Relaxed crystal structures

KIn5Te6 (P-3m1), relaxed in r2SCAN+rVV10:
{"group": "P-3m1", "cell": {"a": 4.38, "c": 22.285}, "sites": [["K", "1a", 0, 0, 0], ["Te", "2d", "1/3", "2/3", 0.1087], ["In", "2d", "2/3", "1/3", 0.1793], ["Te", "2c", 0, 0, 0.2635], ["In", "2d", "1/3", "2/3", 0.3399], ["Te", "2d", "2/3", "1/3", 0.4201], ["In", "1b", 0, 0, 0.5]]}

NaIn5Te6 (P-3m1), relaxed in r2SCAN+rVV10:
{"group": "P-3m1", "cell": {"a": 4.356, "c": 21.612}, "sites": [["Na", "1a", 0, 0, 0], ["Te", "2d", "1/3", "2/3", 0.0935], ["In", "2d", "2/3", "1/3", 0.1674], ["Te", "2c", 0, 0, 0.2538], ["In", "2d", "1/3", "2/3", 0.3341], ["Te", "2d", "2/3", "1/3", 0.4167], ["In", "1b", 0, 0, 0.5]]}

CaIn2Te3 (P-3m1), relaxed in r2SCAN+rVV10:
{"group": "P-3m1", "cell": {"a": 4.407, "c": 21.86}, "sites": [["Te", "1a", 0, 0, 0], ["Ca", "2d", "1/3", "2/3", 0.0848], ["Te", "2d", "2/3", "1/3", 0.1714], ["In", "2c", 0, 0, 0.2547], ["Te", "2d", "1/3", "2/3", 0.3427], ["In", "2d", "2/3", "1/3", 0.4177], ["Te", "1b", 0, 0, 0.5]]}

KIn4SnTe6 (P-3m1), relaxed in r2SCAN+rVV10:
{"group": "P-3m1", "cell": {"a": 4.38, "c": 22.554}, "sites": [["K", "1a", 0, 0, 0], ["Te", "2d", "1/3", "2/3", 0.1077], ["In", "2d", "2/3", "1/3", 0.1781], ["Te", "2c", 0, 0, 0.2578], ["In", "2d", "1/3", "2/3", 0.3367], ["Te", "2d", "2/3", "1/3", 0.417], ["Sn", "1b", 0, 0, 0.5]]}

Na2ScIn3Te6 (P-3m1), relaxed in r2SCAN+rVV10:
{"group": "P-3m1", "cell": {"a": 4.289, "c": 21.993}, "sites": [["Sc", "1a", 0, 0, 0], ["Te", "2d", "1/3", "2/3", 0.0737], ["Na", "2d", "2/3", "1/3", 0.1653], ["Te", "2c", 0, 0, 0.2588], ["In", "2d", "1/3", "2/3", 0.3322], ["Te", "2d", "2/3", "1/3", 0.4206], ["In", "1b", 0, 0, 0.5]]}

Na2LuIn3Te6 (P-3m1), relaxed in r2SCAN+rVV10:
{"group": "P-3m1", "cell": {"a": 4.324, "c": 22.023}, "sites": [["Lu", "1a", 0, 0, 0], ["Te", "2d", "1/3", "2/3", 0.0777], ["Na", "2d", "2/3", "1/3", 0.168], ["Te", "2c", 0, 0, 0.2608], ["In", "2d", "1/3", "2/3", 0.3334], ["Te", "2d", "2/3", "1/3", 0.4213], ["In", "1b", 0, 0, 0.5]]}

Na2ScIn3Te6 (R-3m), relaxed in r2SCAN+rVV10:
{"group": "R-3m", "cell": {"a": 4.28, "c": 66.403}, "sites": [["Sc", "3a", 0, 0, 0], ["Te", "6c", 0, 0, 0.6913], ["Na", "6c", 0, 0, 0.0558], ["Te", "6c", 0, 0, 0.42], ["In", "6c", 0, 0, 0.7778], ["Te", "6c", 0, 0, 0.1403], ["In", "3b", 0, 0, 0.5]]}

Na2In3ZrTe6 (R-3m), relaxed in r2SCAN+rVV10:
{"group": "R-3m", "cell": {"a": 4.263, "c": 66.671}, "sites": [["Zr", "3a", 0, 0, 0], ["Te", "6c", 0, 0, 0.6919], ["Na", "6c", 0, 0, 0.0567], ["Te", "6c", 0, 0, 0.4199], ["In", "6c", 0, 0, 0.7779], ["Te", "6c", 0, 0, 0.1402], ["In", "3b", 0, 0, 0.5]]}

RbLiScIn3Te6 (R3m), relaxed in r2SCAN:
{"group": "R3m", "cell": {"a": 4.315, "c": 68.427}, "sites": [["Sc", "3a", 0, 0, 0], ["Te", "3a", 0, 0, 0.6903], ["Rb", "3a", 0, 0, 0.0627], ["Te", "3a", 0, 0, 0.4349], ["In", "3a", 0, 0, 0.7917], ["Te", "3a", 0, 0, 0.1537], ["In", "3a", 0, 0, 0.5125], ["Te", "3a", 0, 0, 0.8714], ["In", "3a", 0, 0, 0.2334], ["Te", "3a", 0, 0, 0.5906], ["Li", "3a", 0, 0, 0.9498], ["Te", "3a", 0, 0, 0.3092]]}

Na2MgIn3Te6 (R-3m), relaxed in r2SCAN+rVV10:
{"group": "R-3m", "cell": {"a": 4.268, "c": 66.904}, "sites": [["Mg", "3a", 0, 0, 0], ["Te", "6c", 0, 0, 0.6919], ["Na", "6c", 0, 0, 0.0535], ["Te", "6c", 0, 0, 0.421], ["In", "6c", 0, 0, 0.7778], ["Te", "6c", 0, 0, 0.1402], ["In", "3b", 0, 0, 0.5]]}

Na2ScIn3Te6 (I4/mcm), relaxed in r2SCAN+rVV10:
{"group": "I4/mcm", "cell": {"a": 8.4, "c": 21.484}, "sites": [["In", "4a", 0, 0, 0.25], ["Na", "8f", 0, 0, 0.084], ["Sc", "4b", 0, 0.5, 0.25], ["In", "8g", 0, 0.5, 0.0841], ["Te", "8h", 0.1818, 0.6818, 0], ["Te", "16l", 0.1834, 0.6834, 0.3328]]}
